Relaxed structures from a DFT study of La on Al's site in a stack of amorphous Al2O3 between Mo(110) electrodes

They can include metastable forms and reference structures, such as a clean host or a free molecule. Learned potentials proposed many of the starting structures, and made any amorphous part.

A periodic cell (Al65LaMo80O99), relaxed in r2SCAN:
245
Lattice="10.3305 0 0 -0.961 10.8722 0 0.2817 -0.5914 27.2371" pbc="T T T"
Mo 1.237 0.717 0.001
Mo 8.921 1.407 0.04
Mo 3.626 2.8 0.04
Mo 8.719 4.178 0.012
Mo 0.803 6.135 0.031
Mo 8.517 6.842 0.036
Mo 5.451 10.549 0.023
Mo 6.092 4.95 0.072
Mo 2.452 1.801 2.126
Mo 4.853 3.87 2.143
Mo 2.23 4.514 2.144
Mo 1.967 7.211 2.14
Mo 6.995 8.627 2.101
Mo 4.346 9.31 2.115
Mo 1.737 9.951 2.117
Mo 7.746 0.48 2.164
Mo 5.074 1.161 2.156
Mo -0.164 2.488 2.17
Mo 7.495 3.155 2.181
Mo -0.384 5.159 2.162
Mo 7.272 5.92 2.178
Mo 4.599 6.579 2.17
Mo -0.665 7.908 2.172
Mo -0.892 10.633 2.172
Mo 8.444 6.914 4.349
Mo 3.893 0.111 4.357
Mo 1.256 0.757 4.386
Mo 8.929 1.465 4.408
Mo 6.301 2.151 4.378
Mo 3.652 2.817 4.37
Mo 1.011 3.476 4.351
Mo 8.7 4.184 4.394
Mo 6.05 4.858 4.395
Mo 3.407 5.537 4.364
Mo 0.774 6.211 4.363
Mo 5.798 7.598 4.375
Mo 3.161 8.274 4.379
Mo 0.543 8.925 4.376
Mo 8.201 9.629 4.395
Mo 5.576 10.305 4.369
Mo 5.138 1.083 6.583
Mo 2.456 1.794 6.576
Mo 10.151 2.478 6.635
Mo 4.887 3.827 6.617
Mo 2.215 4.522 6.57
Mo 9.918 5.184 6.555
Mo 7.22 5.865 6.579
Mo 4.609 6.601 6.582
Mo 1.95 7.241 6.619
Mo 9.651 7.917 6.57
Mo 6.977 8.633 6.606
Mo 4.366 9.276 6.603
Mo 1.721 9.923 6.628
Mo 9.396 10.64 6.585
Mo 7.743 0.468 6.651
Mo 7.542 3.163 6.654
Mo 3.32 5.42 8.631
Mo 8.445 6.843 8.627
Mo 3.684 2.582 8.712
Mo 5.738 7.523 8.735
Mo 3.955 -0.049 8.761
Mo 1.333 0.754 8.835
Mo 8.695 4.24 8.848
Mo 5.907 4.894 8.791
Mo 0.48 8.999 8.756
Mo 9.177 1.456 8.901
Mo 6.275 2.118 8.944
Mo 0.936 3.548 8.867
Mo 0.654 6.294 8.854
Mo 3.152 8.168 8.855
Mo 8.223 9.571 8.885
Mo 5.652 10.382 8.918
O 1.779 5.145 10.046
O 2.071 2.293 10.054
O 7.083 3.766 10.055
O 9.773 3.184 10.319
O 1.343 7.856 10.345
O 4.356 7.717 10.747
Al 8.271 7.776 11.02
O 3.037 10.496 10.955
Al 9.352 10.478 10.987
Al 5.012 1.264 11.092
Al 7.672 0.688 11.23
Al 4.535 9.456 11.177
O 5.392 4.909 11.514
La 3.019 3.884 11.591
Al 5.347 6.61 11.672
Al 6.917 3.999 11.851
O 8.045 2.364 11.994
Al 0.79 8.14 12.025
O 6.934 7.289 12.086
O 0.431 9.95 12.081
Al 2.794 0.16 12.173
O 3.663 1.697 12.211
Al 9.597 3.427 12.245
O 8.465 4.863 12.242
O 9.068 -0.025 12.282
O 9.505 7.46 12.377
O 6.141 0.929 12.638
O 0.908 3.905 12.681
O 4.158 9.488 12.943
Al 8.953 6.046 13.443
O 4.861 6.956 13.385
O 1.869 7.703 13.388
O 6.307 3.458 13.516
Al 7.546 2.179 13.732
O 3.273 4.092 13.847
Al 6.55 7.452 13.839
Al 3.574 8.099 13.81
O 3.126 -0.068 13.912
Al 4.959 0.302 13.908
Al 7.943 10.389 13.966
O 9.087 3.024 14.109
Al 1.549 4.451 14.317
O 7.01 9.004 14.275
O 0.073 5.792 14.372
Al 4.825 3.656 14.465
O 7.569 6.218 14.61
O 7.846 0.751 14.759
O 10.42 -0.289 14.901
Al 1.861 -0.314 15.096
O 4.7 1.986 15.115
Al 1.067 7.093 15.135
O 1.048 3.193 15.413
O 5.192 5.111 15.441
O 2.292 5.82 15.409
O 4.546 10.378 15.381
O 3.828 7.946 15.578
O 1.232 8.912 15.688
Al 9.584 3.322 15.811
Al 3.886 6.183 16.001
Al 7.052 -0.099 16.15
O 2.088 1.01 16.244
Al 6.837 5.343 16.198
O 7.894 3.844 16.351
Al 3.747 1.514 16.532
Al 9.916 -0.052 16.621
Al 3.759 9.393 16.721
O 7.525 9.832 16.747
O 0.266 6.979 16.813
O 9.785 1.711 16.924
Al 1.387 2.643 17.133
O 6.866 1.201 17.344
O 6.728 6.779 17.285
O 0.156 4.077 17.385
Al 0.746 8.556 17.442
O 4.315 0.197 17.51
O 3.193 2.82 17.643
O -0.237 10.019 17.638
Al 6.959 2.928 17.741
O 4.044 6.274 17.703
Al 6.808 8.479 17.732
O 5.294 9.474 17.661
O 5.925 4.315 17.751
Al 0.415 5.667 17.976
O 2.572 8.672 18.012
Al 5.756 0.294 18.657
Al 9.548 1.925 18.712
Al 5.385 5.65 18.78
O 8.282 3.14 18.991
O 1.771 6.173 19.003
Al 3.258 7.197 19
O 0.902 2.292 19.071
O 9.391 0.274 19.244
O 5.606 2.133 19.242
Al 4.054 3.008 19.207
O 9.628 5.915 19.328
O 0.368 8.433 19.253
O 7.44 8.546 19.384
Al -0.537 9.96 19.497
Al 2.193 9.625 19.618
Al 8.406 4.761 19.739
O 4.971 7.219 19.736
O 4.012 4.656 19.806
O 3.753 10.281 19.921
O 1.917 -0.07 20.075
O 6.937 0.247 20.073
O 6.758 5.377 20.059
Al 0.788 6.979 20.315
Al 7.428 10.132 20.434
Al 1.639 1.617 20.524
O 3.301 2.163 20.633
O 2.402 8.128 20.553
Al 6.478 7.591 20.657
Al 6.547 1.844 20.904
O 9.067 9.841 21.201
O 9.053 4.535 21.41
Al 3.249 5.04 21.375
Al 4.744 10.062 21.375
O 8.143 1.934 21.541
O 6.293 9.155 21.49
O 5.699 3.304 21.596
O 1.918 6.123 21.672
O -0.343 7.44 21.654
Al 6.197 4.994 21.923
O 0.606 2.036 21.965
O 7.302 6.618 22.036
O 5.413 0.853 22.135
Al 9.352 2.934 22.141
O 4.625 5.862 22.123
Al 4.23 2.442 22.214
Al 9.014 6.125 22.188
Al 2.644 7.711 22.345
O 2.963 3.744 22.54
O 3.894 8.966 22.491
Al -0.44 9.047 22.61
O 1.389 -0.295 23.444
O 1.229 8.3 23.48
O 8.399 8.857 23.65
Al 0.694 1.302 23.665
O 9.276 3.465 23.816
O 6.157 4.721 23.766
Al 4.771 5.975 23.945
O 8.94 6.13 23.926
O 4.386 2.176 23.986
O 5.832 7.409 24.022
O 5.751 10.231 23.971
Al 5.49 0.709 24.052
O 9.304 0.93 24.053
O 3.314 7.126 24.054
Al 7.581 7.297 24.113
Al 2.376 3.933 24.23
Al 4.609 8.78 24.184
Al 7.485 10.265 24.225
O 1.163 5.281 24.421
O 6.718 1.956 24.695
O 1.493 2.482 24.701
Al 1.519 9.804 24.709
O 3.313 10.249 24.682
Al 5.469 3.412 24.846
O 3.893 4.652 24.891
Al 9.753 4.85 24.914
Al 1.661 7.002 24.858
Al 8.462 2.329 24.969
O 7.728 7.423 25.925
O 4.907 8.467 26.011
O 7.494 10.143 25.983
Mo 1.267 2.799 27.034
Mo 4.138 -0.373 27.065
Mo 6.544 1.697 27.138
Mo 3.736 4.983 27.096
Mo 0.845 8.374 27.119
Mo 6.073 7.029 27.171
Mo 3.452 7.593 27.21
Mo 8.577 8.93 27.197
